Relaxed structures from a DFT study of interstitial Al at the Si core of the basal 90° Shockley partial in SiC (P63mc)

They can include metastable forms and reference structures, such as a clean host or a free molecule. Learned potentials proposed many of the starting structures, and made any amorphous part.

The defect in the perfect supercell (AlC448Si448, charge +3), relaxed in r2SCAN:
897
Lattice="18.6574 -20.1532 -1.5388 18.6574 20.1532 1.5388 0 0 12.3107" pbc="T T T"
Si 17.74 -17.619 0.038
C 17.77 -15.742 -0.002
Si 15.978 -15.103 0.003
Si 21.344 -15.075 0.026
C 15.992 -13.225 0
C 21.326 -13.209 0.004
Si 14.208 -12.589 0.001
Si 19.547 -12.577 0.005
Si 24.884 -12.588 0.001
C 14.215 -10.699 0
C 19.546 -10.694 0.001
C 24.876 -10.698 0
Si 10.66 -10.076 0.001
Si 15.989 -10.069 0.001
Si 21.324 -10.065 0.001
Si 26.656 -10.074 0
C 10.662 -8.189 0
C 15.992 -8.186 0
C 21.323 -8.184 0
C 26.652 -8.188 0
Si 7.112 -7.565 0
Si 12.439 -7.556 0.001
Si 17.768 -7.551 0.001
Si 23.1 -7.551 0
Si 28.429 -7.558 0
C 7.112 -5.667 0
C 12.44 -5.662 0
C 17.769 -5.66 0
C 23.099 -5.66 0
C 28.428 -5.663 0
Si 5.34 -5.056 0.002
Si 10.666 -5.041 0
Si 15.993 -5.035 0
Si 21.322 -5.034 0
Si 26.65 -5.038 0
Si 31.976 -5.048 0
C 5.341 -3.16 0.001
C 10.665 -3.151 0
C 26.651 -3.15 0
C 31.979 -3.154 0.001
C 15.993 -3.149 0
C 21.322 -3.148 0
Si 3.574 -2.56 0.016
Si 8.894 -2.523 0.001
Si 14.218 -2.518 0
Si 19.545 -2.516 0
Si 24.872 -2.518 0
Si 30.196 -2.524 0.001
C 3.585 -0.649 0.029
C 8.889 -0.626 0.001
C 14.217 -0.624 0
C 19.545 -0.623 0
C 24.874 -0.624 0
C 30.2 -0.627 0
C 35.495 -0.65 0.009
Si 5.374 -0.008 0.012
Si 10.672 -0.001 0
Si 15.995 0 0
Si 21.321 0.001 0
Si 26.646 -0.001 0
Si 31.965 -0.004 0.003
C 18.663 -18.27 1.537
C 15.103 -15.74 1.539
C 20.437 -15.734 1.541
Si 18.659 -15.101 1.545
C 13.326 -13.227 1.539
C 18.657 -13.224 1.538
C 23.991 -13.222 1.54
Si 16.877 -12.586 1.541
Si 22.22 -12.577 1.544
C 11.55 -10.701 1.539
C 16.881 -10.699 1.539
C 22.213 -10.693 1.54
Si 13.325 -10.073 1.54
Si 18.656 -10.067 1.54
Si 23.992 -10.068 1.54
C 7.998 -8.19 1.539
C 13.327 -8.188 1.539
C 18.657 -8.185 1.539
C 23.988 -8.185 1.539
C 29.317 -8.189 1.539
Si 9.775 -7.56 1.539
Si 15.103 -7.553 1.539
Si 25.765 -7.554 1.539
Si 20.434 -7.55 1.539
C 9.776 -5.664 1.539
C 15.105 -5.662 1.539
C 20.434 -5.66 1.539
C 25.764 -5.662 1.539
C 31.093 -5.665 1.539
Si 8.003 -5.046 1.54
Si 13.329 -5.038 1.539
Si 18.657 -5.034 1.539
Si 23.986 -5.036 1.539
Si 29.313 -5.042 1.539
C 8.002 -3.153 1.539
C 29.315 -3.152 1.539
C 13.329 -3.15 1.539
C 18.657 -3.148 1.539
C 23.986 -3.149 1.539
Si 6.234 -2.53 1.543
Si 11.556 -2.52 1.539
Si 16.882 -2.517 1.539
Si 22.209 -2.517 1.539
Si 27.535 -2.52 1.539
Si 32.857 -2.53 1.542
C 6.232 -0.629 1.546
C 11.553 -0.625 1.539
C 16.881 -0.623 1.539
C 22.21 -0.623 1.539
C 27.538 -0.625 1.539
C 32.858 -0.629 1.542
Si 8.015 -0.003 1.542
Si 13.333 0 1.539
Si 18.658 0.001 1.539
Si 23.984 0 1.539
Si 29.307 -0.002 1.54
C 8 1.886 1.539
C 13.329 1.888 1.539
C 18.657 1.889 1.539
C 23.986 1.888 1.539
C 29.312 1.887 1.54
C 34.645 1.883 1.534
Si 9.785 2.521 1.539
Si 15.107 2.519 1.539
Si 20.434 2.519 1.539
Si 25.759 2.519 1.539
Si 31.078 2.522 1.544
C 4.446 4.419 1.542
C 9.775 4.414 1.539
C 15.104 4.414 1.539
C 20.434 4.414 1.539
C 25.764 4.414 1.539
C 31.092 4.414 1.54
Si 8.006 5.043 1.54
Si 13.33 5.037 1.539
Si 18.657 5.035 1.539
Si 23.985 5.036 1.539
Si 29.309 5.04 1.54
C 7.997 6.927 1.539
C 13.327 6.926 1.539
C 18.657 6.926 1.539
C 23.988 6.926 1.539
C 29.318 6.926 1.539
Si 11.553 7.557 1.539
Si 16.881 7.553 1.539
Si 22.21 7.554 1.539
Si 27.538 7.557 1.539
C 11.549 9.451 1.539
C 16.88 9.451 1.539
C 22.212 9.451 1.539
C 27.542 9.451 1.539
Si 13.326 10.072 1.539
Si 18.657 10.068 1.539
Si 23.989 10.07 1.539
C 13.325 11.962 1.539
C 18.657 11.963 1.539
C 23.99 11.962 1.538
Si 15.1 12.585 1.54
Si 20.435 12.583 1.539
C 15.1 14.485 1.54
C 20.434 14.488 1.539
Si 18.655 15.09 1.541
C 18.654 17.006 1.542
Si 16.854 17.593 1.544
Si 20.439 -17.621 1.564
C 0.901 -0.65 1.575
Si 2.681 -0.013 1.556
Si 34.613 -0.009 1.561
C 2.689 1.884 1.573
Si 4.479 2.531 1.557
Si 18.575 20.019 1.674
Si 17.757 -17.627 3.078
C 17.769 -15.74 3.078
Si 15.985 -15.106 3.078
Si 21.335 -15.099 3.078
C 15.992 -13.226 3.078
C 21.325 -13.22 3.078
Si 14.21 -12.59 3.078
Si 19.548 -12.584 3.078
Si 24.885 -12.587 3.078
C 14.215 -10.7 3.078
C 19.546 -10.697 3.078
C 24.877 -10.698 3.078
Si 10.661 -10.077 3.078
Si 15.989 -10.07 3.078
Si 21.323 -10.065 3.078
Si 26.656 -10.073 3.078
C 10.663 -8.189 3.078
C 15.992 -8.187 3.078
C 21.322 -8.184 3.078
C 26.653 -8.187 3.078
Si 7.11 -7.563 3.078
Si 12.439 -7.556 3.078
Si 17.768 -7.551 3.078
Si 23.1 -7.551 3.078
Si 28.429 -7.558 3.078
C 7.11 -5.665 3.078
C 12.44 -5.663 3.078
C 17.769 -5.66 3.078
C 23.099 -5.66 3.078
C 28.428 -5.663 3.078
Si 5.337 -5.05 3.079
Si 10.666 -5.041 3.078
Si 15.993 -5.035 3.078
Si 21.322 -5.034 3.078
Si 26.65 -5.038 3.078
Si 31.977 -5.047 3.078
C 5.335 -3.154 3.078
C 10.665 -3.151 3.078
C 26.651 -3.15 3.078
C 31.979 -3.154 3.079
C 15.993 -3.149 3.078
C 21.322 -3.148 3.078
Si 3.566 -2.533 3.083
Si 8.894 -2.523 3.078
Si 14.219 -2.518 3.078
Si 19.545 -2.516 3.078
Si 24.872 -2.518 3.078
Si 30.197 -2.523 3.079
C 3.56 -0.629 3.08
C 8.891 -0.626 3.079
C 14.217 -0.624 3.078
C 19.545 -0.623 3.078
C 24.874 -0.624 3.078
C 30.2 -0.626 3.079
C 35.535 -0.63 3.079
Si 5.348 -0.005 3.082
Si 10.672 -0.001 3.078
Si 15.995 0 3.078
Si 21.321 0.001 3.078
Si 26.646 -0.001 3.078
Si 31.966 -0.003 3.082
C 5.343 1.885 3.083
C 10.665 1.887 3.077
C 15.993 1.888 3.078
C 21.322 1.889 3.078
C 26.65 1.888 3.078
C 31.98 1.886 3.077
Si 7.127 2.523 3.081
Si 12.446 2.52 3.078
Si 17.77 2.519 3.078
Si 23.097 2.519 3.078
Si 28.421 2.52 3.079
Si 33.745 2.524 3.084
C 7.112 4.415 3.078
C 12.44 4.414 3.078
C 17.769 4.414 3.078
C 23.099 4.414 3.078
C 28.428 4.414 3.078
Si 5.346 5.049 3.083
Si 10.668 5.039 3.078
Si 15.994 5.036 3.078
Si 21.321 5.036 3.078
Si 26.648 5.038 3.078
Si 31.974 5.043 3.079
C 10.662 6.926 3.078
C 15.992 6.926 3.078
C 21.323 6.926 3.078
C 26.653 6.926 3.078
Si 8.89 7.561 3.078
Si 14.216 7.555 3.078
Si 19.546 7.553 3.078
Si 24.875 7.555 3.078
Si 30.202 7.56 3.078
C 8.884 9.453 3.078
C 14.214 9.451 3.078
C 19.546 9.45 3.078
C 24.877 9.451 3.078
Si 10.662 10.075 3.078
Si 15.991 10.069 3.078
Si 21.323 10.068 3.078
Si 26.654 10.073 3.078
C 15.991 11.962 3.078
C 21.323 11.962 3.078
Si 12.435 12.591 3.078
Si 17.767 12.583 3.078
Si 23.103 12.585 3.078
C 17.766 14.487 3.078
C 23.102 14.485 3.078
Si 15.983 15.096 3.081
Si 21.328 15.091 3.082
C 15.984 16.992 3.083
C 21.327 16.992 3.083
Si 19.553 17.591 3.097
C 18.663 -18.27 4.618
Si 20.439 -17.621 4.591
C 15.103 -15.74 4.617
C 20.437 -15.734 4.615
Si 18.659 -15.101 4.61
C 13.326 -13.227 4.617
C 18.657 -13.224 4.617
C 23.99 -13.223 4.616
Si 16.877 -12.586 4.615
Si 22.22 -12.577 4.611
C 11.55 -10.701 4.617
C 16.881 -10.699 4.617
C 22.212 -10.693 4.615
Si 13.325 -10.073 4.616
Si 18.656 -10.067 4.616
Si 23.992 -10.068 4.616
C 7.997 -8.19 4.616
C 13.328 -8.188 4.617
C 18.657 -8.185 4.616
C 23.988 -8.185 4.617
C 29.317 -8.189 4.617
Si 9.775 -7.559 4.616
Si 15.103 -7.553 4.616
Si 25.765 -7.554 4.617
Si 20.434 -7.55 4.617
C 9.775 -5.664 4.616
C 15.105 -5.662 4.617
C 20.434 -5.66 4.617
C 25.764 -5.662 4.617
C 31.092 -5.666 4.616
Si 8.002 -5.044 4.616
Si 13.329 -5.038 4.617
Si 18.657 -5.034 4.617
Si 23.986 -5.036 4.617
Si 29.313 -5.042 4.617
C 8.001 -3.152 4.616
C 13.329 -3.15 4.617
C 29.315 -3.152 4.617
C 18.657 -3.148 4.617
C 23.986 -3.149 4.617
Si 6.231 -2.527 4.616
Si 11.556 -2.52 4.617
Si 16.882 -2.517 4.617
Si 22.209 -2.517 4.617
Si 27.535 -2.52 4.617
Si 32.862 -2.527 4.616
C 0.893 -0.632 4.616
C 6.225 -0.628 4.616
C 11.554 -0.625 4.617
C 16.881 -0.624 4.617
C 22.21 -0.623 4.617
C 27.537 -0.625 4.617
C 32.867 -0.628 4.616
Si 2.673 -0.007 4.616
Si 8.01 -0.003 4.617
Si 13.333 0 4.617
Si 18.658 0.001 4.617
Si 23.984 0 4.617
Si 29.306 -0.002 4.617
Si 34.633 -0.006 4.616
C 2.673 1.884 4.616
C 8.004 1.886 4.617
C 13.329 1.888 4.617
C 18.657 1.889 4.617
C 23.986 1.888 4.617
C 29.315 1.887 4.617
C 34.648 1.885 4.617
Si 4.458 2.526 4.616
Si 9.786 2.52 4.617
Si 15.107 2.519 4.617
Si 20.434 2.519 4.617
Si 25.759 2.519 4.617
Si 31.084 2.521 4.617
C 4.446 4.416 4.617
C 9.776 4.414 4.617
C 15.104 4.414 4.617
C 20.434 4.414 4.617
C 25.764 4.414 4.617
C 31.094 4.413 4.617
Si 8.007 5.043 4.617
Si 13.33 5.037 4.617
Si 18.657 5.035 4.617
Si 23.985 5.036 4.617
Si 29.311 5.04 4.617
C 7.998 6.928 4.617
C 13.327 6.926 4.617
C 18.657 6.925 4.617
C 23.988 6.926 4.616
C 29.318 6.926 4.617
Si 11.553 7.557 4.617
Si 16.881 7.553 4.617
Si 22.21 7.554 4.616
Si 27.539 7.557 4.617
C 16.88 9.45 4.617
C 11.549 9.451 4.617
C 22.212 9.451 4.616
C 27.543 9.451 4.617
Si 13.326 10.072 4.617
Si 18.657 10.067 4.616
Si 23.989 10.07 4.617
C 13.325 11.962 4.617
C 18.657 11.961 4.616
C 23.989 11.962 4.617
Si 15.1 12.586 4.617
Si 20.434 12.583 4.617
C 15.099 14.485 4.618
C 20.433 14.484 4.618
Si 18.655 15.093 4.62
C 18.653 16.991 4.621
Si 16.873 17.618 4.62
Si 18.647 20.144 4.643
Si 17.74 -17.619 6.117
Si 21.344 -15.075 6.129
Si 3.566 -2.533 6.149
C 5.343 1.885 6.15
Si 33.745 2.524 6.149
C 17.77 -15.742 6.157
Si 15.978 -15.103 6.153
C 15.992 -13.225 6.156
C 21.326 -13.209 6.151
Si 14.208 -12.589 6.155
Si 19.547 -12.577 6.15
Si 24.884 -12.588 6.154
C 14.215 -10.7 6.156
C 19.546 -10.694 6.155
C 24.876 -10.699 6.156
Si 10.66 -10.076 6.155
Si 15.989 -10.069 6.154
Si 21.324 -10.065 6.154
Si 26.656 -10.074 6.156
C 10.662 -8.189 6.155
C 15.992 -8.186 6.155
C 21.323 -8.184 6.155
C 26.652 -8.188 6.155
Si 7.11 -7.563 6.155
Si 12.439 -7.556 6.155
Si 17.768 -7.551 6.155
Si 23.1 -7.551 6.155
Si 28.429 -7.558 6.155
C 7.11 -5.665 6.155
C 12.44 -5.662 6.155
C 17.769 -5.66 6.155
C 23.099 -5.66 6.155
C 28.428 -5.664 6.155
Si 5.337 -5.05 6.154
Si 10.666 -5.041 6.155
Si 15.993 -5.035 6.155
Si 21.322 -5.034 6.155
Si 26.65 -5.038 6.156
Si 31.977 -5.047 6.154
C 5.335 -3.154 6.154
C 10.665 -3.151 6.155
C 26.651 -3.15 6.155
C 31.979 -3.154 6.154
C 15.993 -3.149 6.155
C 21.322 -3.148 6.155
Si 8.894 -2.523 6.154
Si 14.219 -2.518 6.155
Si 19.545 -2.516 6.155
Si 24.872 -2.518 6.155
Si 30.197 -2.523 6.155
C 3.56 -0.629 6.153
C 8.891 -0.626 6.154
C 14.217 -0.624 6.155
C 19.545 -0.623 6.155
C 24.874 -0.624 6.155
C 30.2 -0.626 6.154
C 35.535 -0.63 6.154
Si 5.348 -0.005 6.151
Si 10.672 -0.001 6.155
Si 15.995 0 6.155
Si 21.321 0.001 6.155
Si 26.646 -0.001 6.155
Si 31.966 -0.004 6.151
C 10.665 1.887 6.156
C 15.993 1.888 6.155
C 21.322 1.889 6.155
C 26.65 1.888 6.155
C 31.98 1.886 6.156
Si 7.127 2.523 6.152
Si 12.445 2.519 6.156
Si 17.77 2.519 6.155
Si 23.097 2.519 6.155
Si 28.421 2.52 6.154
C 7.112 4.415 6.155
C 12.44 4.414 6.156
C 17.769 4.414 6.155
C 23.099 4.414 6.155
C 28.428 4.414 6.155
Si 5.346 5.049 6.15
Si 10.668 5.039 6.155
Si 15.994 5.036 6.155
Si 21.321 5.036 6.155
Si 26.648 5.038 6.155
Si 31.974 5.043 6.155
C 10.662 6.926 6.156
C 15.992 6.925 6.155
C 21.323 6.926 6.155
C 26.653 6.926 6.155
Si 8.89 7.561 6.155
Si 14.216 7.555 6.155
Si 19.546 7.553 6.155
Si 24.875 7.555 6.155
Si 30.202 7.56 6.155
C 8.884 9.453 6.156
C 14.214 9.45 6.155
C 19.546 9.45 6.155
C 24.877 9.451 6.155
Si 10.662 10.075 6.155
Si 15.991 10.068 6.155
Si 21.323 10.068 6.155
Si 26.653 10.073 6.155
C 15.99 11.96 6.155
C 21.323 11.961 6.155
Si 12.435 12.591 6.155
Si 17.766 12.582 6.155
Si 23.102 12.587 6.155
C 17.765 14.482 6.155
C 23.101 14.487 6.155
Si 15.986 15.1 6.155
Si 21.326 15.099 6.155
C 15.988 16.997 6.155
C 21.324 16.998 6.155
Si 19.549 17.616 6.155
Si 20.516 -17.516 7.559
C 18.656 -18.269 7.692
C 15.098 -15.735 7.694
C 20.441 -15.694 7.684
Si 18.648 -15.08 7.68
C 13.324 -13.224 7.694
C 18.656 -13.215 7.693
C 23.989 -13.224 7.695
Si 16.873 -12.579 7.692
Si 22.22 -12.578 7.692
C 11.55 -10.7 7.694
C 16.88 -10.695 7.694
C 22.212 -10.694 7.694
Si 13.323 -10.071 7.693
Si 18.656 -10.065 7.694
Si 23.992 -10.069 7.694
C 7.998 -8.19 7.694
C 13.327 -8.187 7.694
C 18.657 -8.184 7.694
C 23.988 -8.186 7.694
C 29.317 -8.189 7.694
Si 9.775 -7.56 7.694
Si 15.103 -7.553 7.694
Si 25.765 -7.554 7.694
Si 20.434 -7.55 7.694
C 9.776 -5.664 7.694
C 15.105 -5.661 7.694
C 20.434 -5.66 7.694
C 25.764 -5.662 7.694
C 31.093 -5.665 7.694
Si 8.003 -5.046 7.693
Si 13.329 -5.038 7.694
Si 18.657 -5.034 7.694
Si 23.986 -5.036 7.694
Si 29.313 -5.042 7.694
C 8.002 -3.153 7.694
C 29.315 -3.152 7.694
C 13.329 -3.15 7.694
C 18.657 -3.148 7.694
C 23.986 -3.149 7.694
Si 6.234 -2.53 7.69
Si 11.556 -2.52 7.694
Si 16.882 -2.517 7.694
Si 22.209 -2.517 7.694
Si 27.535 -2.52 7.694
Si 32.857 -2.53 7.691
C 0.901 -0.65 7.658
C 6.232 -0.629 7.687
C 11.553 -0.625 7.694
C 16.881 -0.624 7.694
C 22.21 -0.623 7.694
C 27.538 -0.625 7.694
C 32.858 -0.629 7.691
Si 2.681 -0.013 7.677
Si 8.015 -0.003 7.691
Si 13.333 0 7.694
Si 18.658 0.001 7.694
Si 23.984 0 7.694
Si 29.307 -0.002 7.693
Si 34.613 -0.008 7.671
C 2.689 1.884 7.66
C 8 1.887 7.694
C 13.329 1.888 7.694
C 18.657 1.889 7.694
C 23.986 1.888 7.694
C 29.312 1.887 7.693
C 34.646 1.883 7.699
Si 4.479 2.531 7.676
Si 9.785 2.521 7.694
Si 15.107 2.519 7.694
Si 20.434 2.519 7.694
Si 25.759 2.519 7.694
Si 31.078 2.522 7.69
C 4.446 4.419 7.691
C 9.775 4.414 7.695
C 15.104 4.414 7.694
C 20.434 4.414 7.694
C 25.764 4.414 7.694
C 31.092 4.414 7.693
Si 8.006 5.043 7.693
Si 13.33 5.037 7.694
Si 18.657 5.035 7.694
Si 23.985 5.036 7.694
Si 29.31 5.04 7.693
C 7.997 6.927 7.695
C 13.327 6.926 7.694
C 18.657 6.925 7.694
C 23.988 6.926 7.694
C 29.318 6.926 7.694
Si 11.553 7.557 7.694
Si 16.881 7.553 7.694
Si 22.21 7.554 7.694
Si 27.538 7.557 7.694
C 16.88 9.45 7.694
C 11.549 9.451 7.694
C 22.212 9.451 7.694
C 27.542 9.451 7.694
Si 13.326 10.072 7.694
Si 18.657 10.067 7.694
Si 23.989 10.07 7.694
C 13.325 11.962 7.694
C 18.657 11.961 7.694
C 23.989 11.962 7.694
Si 15.1 12.586 7.693
Si 20.434 12.583 7.693
C 15.099 14.485 7.692
C 20.433 14.484 7.692
Si 18.655 15.093 7.69
C 18.653 16.991 7.689
Si 16.873 17.618 7.691
Si 18.647 20.144 7.667
Al 19.546 -18.901 9.233
Si 17.606 -17.517 9.233
C 17.756 -15.695 9.233
Si 15.954 -15.077 9.233
Si 21.344 -15.079 9.233
C 15.986 -13.211 9.233
C 21.325 -13.215 9.233
Si 14.202 -12.582 9.233
Si 19.546 -12.577 9.233
Si 24.884 -12.588 9.233
C 14.213 -10.695 9.233
C 19.546 -10.695 9.233
C 24.876 -10.699 9.233
Si 10.66 -10.076 9.233
Si 15.988 -10.067 9.233
Si 21.324 -10.065 9.233
Si 26.656 -10.074 9.233
C 10.662 -8.189 9.233
C 15.992 -8.185 9.233
C 21.322 -8.184 9.233
C 26.652 -8.188 9.233
Si 7.112 -7.565 9.233
Si 12.439 -7.556 9.233
Si 17.768 -7.55 9.233
Si 23.1 -7.551 9.233
Si 28.429 -7.558 9.233
C 7.112 -5.667 9.233
C 12.44 -5.662 9.233
C 17.769 -5.66 9.233
C 23.099 -5.66 9.233
C 28.428 -5.664 9.233
Si 5.341 -5.056 9.231
Si 10.666 -5.041 9.233
Si 15.993 -5.035 9.233
Si 21.322 -5.034 9.233
Si 26.65 -5.038 9.233
Si 31.976 -5.048 9.232
C 5.341 -3.16 9.231
C 10.665 -3.151 9.233
C 26.651 -3.15 9.233
C 31.979 -3.154 9.232
C 15.993 -3.149 9.233
C 21.322 -3.148 9.233
Si 3.574 -2.56 9.217
Si 8.894 -2.523 9.232
Si 14.218 -2.518 9.233
Si 19.545 -2.516 9.233
Si 24.872 -2.518 9.233
Si 30.196 -2.524 9.233
C 3.585 -0.649 9.203
C 8.889 -0.626 9.232
C 14.217 -0.624 9.233
C 19.545 -0.623 9.233
C 24.874 -0.624 9.233
C 30.2 -0.627 9.233
C 35.495 -0.65 9.224
Si 5.374 -0.008 9.222
Si 10.672 -0.001 9.233
Si 15.995 0 9.233
Si 21.321 0.001 9.233
Si 26.646 -0.001 9.233
Si 31.965 -0.004 9.23
C 5.331 1.883 9.23
C 10.664 1.887 9.233
C 15.993 1.888 9.233
C 21.322 1.889 9.233
C 26.65 1.888 9.233
C 31.97 1.885 9.23
Si 7.128 2.523 9.232
Si 12.445 2.519 9.233
Si 17.77 2.519 9.233
Si 23.097 2.519 9.233
Si 28.42 2.52 9.232
Si 33.721 2.53 9.218
C 7.109 4.414 9.233
C 12.439 4.414 9.233
C 17.769 4.414 9.233
C 23.099 4.414 9.233
C 28.428 4.414 9.233
Si 5.345 5.05 9.227
Si 10.667 5.039 9.233
Si 15.994 5.036 9.233
Si 21.321 5.036 9.233
Si 26.648 5.038 9.233
Si 31.967 5.046 9.232
C 10.662 6.926 9.233
C 15.992 6.926 9.233
C 21.323 6.926 9.233
C 26.653 6.926 9.233
Si 8.889 7.561 9.233
Si 14.216 7.555 9.233
Si 19.546 7.553 9.233
Si 24.874 7.555 9.233
Si 30.2 7.561 9.233
C 8.884 9.453 9.233
C 14.214 9.451 9.233
C 19.546 9.45 9.233
C 24.877 9.451 9.233
Si 10.662 10.075 9.233
Si 15.991 10.069 9.233
Si 21.323 10.068 9.233
Si 26.654 10.073 9.233
C 15.991 11.962 9.233
C 21.323 11.962 9.233
Si 12.435 12.591 9.233
Si 17.767 12.583 9.232
Si 23.103 12.585 9.232
C 17.766 14.487 9.232
C 23.102 14.485 9.232
Si 15.984 15.096 9.229
Si 21.328 15.091 9.228
C 15.984 16.992 9.227
C 21.327 16.992 9.227
Si 19.553 17.591 9.213
Si 18.575 20.019 10.637
C 18.656 -18.269 10.774
C 15.098 -15.735 10.772
C 20.441 -15.694 10.783
Si 18.648 -15.08 10.786
C 13.324 -13.224 10.772
C 18.657 -13.215 10.773
C 23.989 -13.224 10.771
Si 16.873 -12.579 10.775
Si 22.22 -12.578 10.775
C 11.55 -10.7 10.772
C 16.88 -10.695 10.772
C 22.212 -10.694 10.772
Si 13.323 -10.071 10.773
Si 18.656 -10.065 10.773
Si 23.992 -10.069 10.772
C 7.998 -8.191 10.772
C 13.327 -8.187 10.772
C 18.657 -8.184 10.772
C 23.988 -8.185 10.772
C 29.317 -8.189 10.772
Si 9.775 -7.56 10.772
Si 15.103 -7.553 10.772
Si 25.765 -7.554 10.772
Si 20.434 -7.55 10.772
C 9.776 -5.664 10.772
C 15.105 -5.661 10.772
C 20.434 -5.66 10.772
C 25.764 -5.662 10.772
C 31.093 -5.665 10.772
Si 8.003 -5.046 10.772
Si 13.329 -5.038 10.772
Si 18.657 -5.034 10.772
Si 23.986 -5.036 10.772
Si 29.313 -5.042 10.772
C 8.001 -3.153 10.772
C 29.315 -3.152 10.772
C 13.329 -3.15 10.772
C 18.657 -3.148 10.772
C 23.986 -3.149 10.772
Si 6.233 -2.532 10.772
Si 11.556 -2.52 10.772
Si 16.882 -2.517 10.772
Si 22.209 -2.517 10.772
Si 27.535 -2.52 10.772
Si 32.854 -2.531 10.772
C 0.888 -0.635 10.772
C 6.226 -0.629 10.772
C 11.553 -0.625 10.772
C 16.881 -0.624 10.772
C 22.21 -0.623 10.772
C 27.537 -0.625 10.772
C 32.863 -0.628 10.772
Si 2.828 -0.133 10.772
Si 8.015 -0.004 10.772
Si 13.333 -0.001 10.772
Si 18.658 0.001 10.772
Si 23.984 0 10.772
Si 29.307 -0.002 10.772
Si 34.618 -0.012 10.772
C 2.668 1.885 10.772
C 7.999 1.886 10.772
C 13.328 1.888 10.772
C 18.657 1.889 10.772
C 23.986 1.888 10.772
C 29.312 1.887 10.772
C 34.604 1.883 10.772
Si 4.497 2.534 10.772
Si 9.785 2.521 10.772
Si 15.107 2.519 10.772
Si 20.434 2.519 10.772
Si 25.759 2.519 10.772
Si 31.077 2.522 10.772
C 4.441 4.412 10.772
C 9.774 4.414 10.772
C 15.104 4.414 10.772
C 20.434 4.414 10.772
C 25.764 4.414 10.772
C 31.092 4.414 10.772
Si 8.005 5.043 10.772
Si 13.33 5.037 10.772
Si 18.657 5.035 10.772
Si 23.985 5.037 10.772
Si 29.308 5.04 10.772
C 7.997 6.927 10.772
C 13.327 6.926 10.772
C 18.657 6.926 10.772
C 23.988 6.926 10.772
C 29.317 6.927 10.772
Si 11.553 7.557 10.772
Si 16.881 7.553 10.772
Si 22.21 7.554 10.772
Si 27.538 7.557 10.772
C 11.549 9.451 10.772
C 16.88 9.451 10.772
C 22.212 9.451 10.772
C 27.542 9.451 10.772
Si 13.326 10.072 10.772
Si 18.657 10.068 10.772
Si 23.989 10.07 10.772
C 13.325 11.962 10.772
C 18.657 11.963 10.772
C 23.99 11.962 10.772
Si 15.1 12.585 10.771
Si 20.435 12.583 10.771
C 15.1 14.485 10.771
C 20.434 14.488 10.771
Si 18.655 15.09 10.77
C 18.654 17.006 10.768
Si 16.854 17.593 10.767
Si 20.516 -17.516 10.907
C 5.331 1.883 12.314
C 10.664 1.887 12.311
C 15.993 1.888 12.311
C 21.322 1.889 12.311
C 26.65 1.888 12.311
C 31.97 1.886 12.314
Si 7.128 2.523 12.312
Si 12.445 2.519 12.311
Si 17.77 2.519 12.311
Si 23.097 2.519 12.311
Si 28.42 2.52 12.311
Si 33.721 2.53 12.326
C 7.109 4.414 12.311
C 12.439 4.414 12.311
C 17.769 4.414 12.311
C 23.099 4.414 12.311
C 28.428 4.414 12.311
Si 5.345 5.05 12.316
Si 10.667 5.039 12.311
Si 15.994 5.036 12.311
Si 21.321 5.036 12.311
Si 26.648 5.038 12.311
Si 31.967 5.046 12.312
C 10.662 6.926 12.311
C 15.992 6.926 12.311
C 21.323 6.926 12.311
C 26.653 6.926 12.311
Si 8.889 7.561 12.311
Si 14.216 7.555 12.311
Si 19.546 7.553 12.311
Si 24.874 7.555 12.311
Si 30.2 7.561 12.312
C 8.884 9.453 12.311
C 14.215 9.451 12.311
C 19.546 9.451 12.311
C 24.877 9.451 12.31
Si 10.662 10.075 12.311
Si 15.991 10.069 12.311
Si 21.323 10.068 12.31
Si 26.654 10.073 12.311
C 15.991 11.962 12.311
C 21.323 11.963 12.31
Si 12.435 12.591 12.311
Si 17.767 12.583 12.31
Si 23.102 12.585 12.31
C 17.767 14.488 12.31
C 23.102 14.488 12.31
Si 15.982 15.092 12.31
Si 21.328 15.091 12.31
C 15.982 16.992 12.311
C 21.328 17.007 12.31
Si 19.546 17.569 12.31
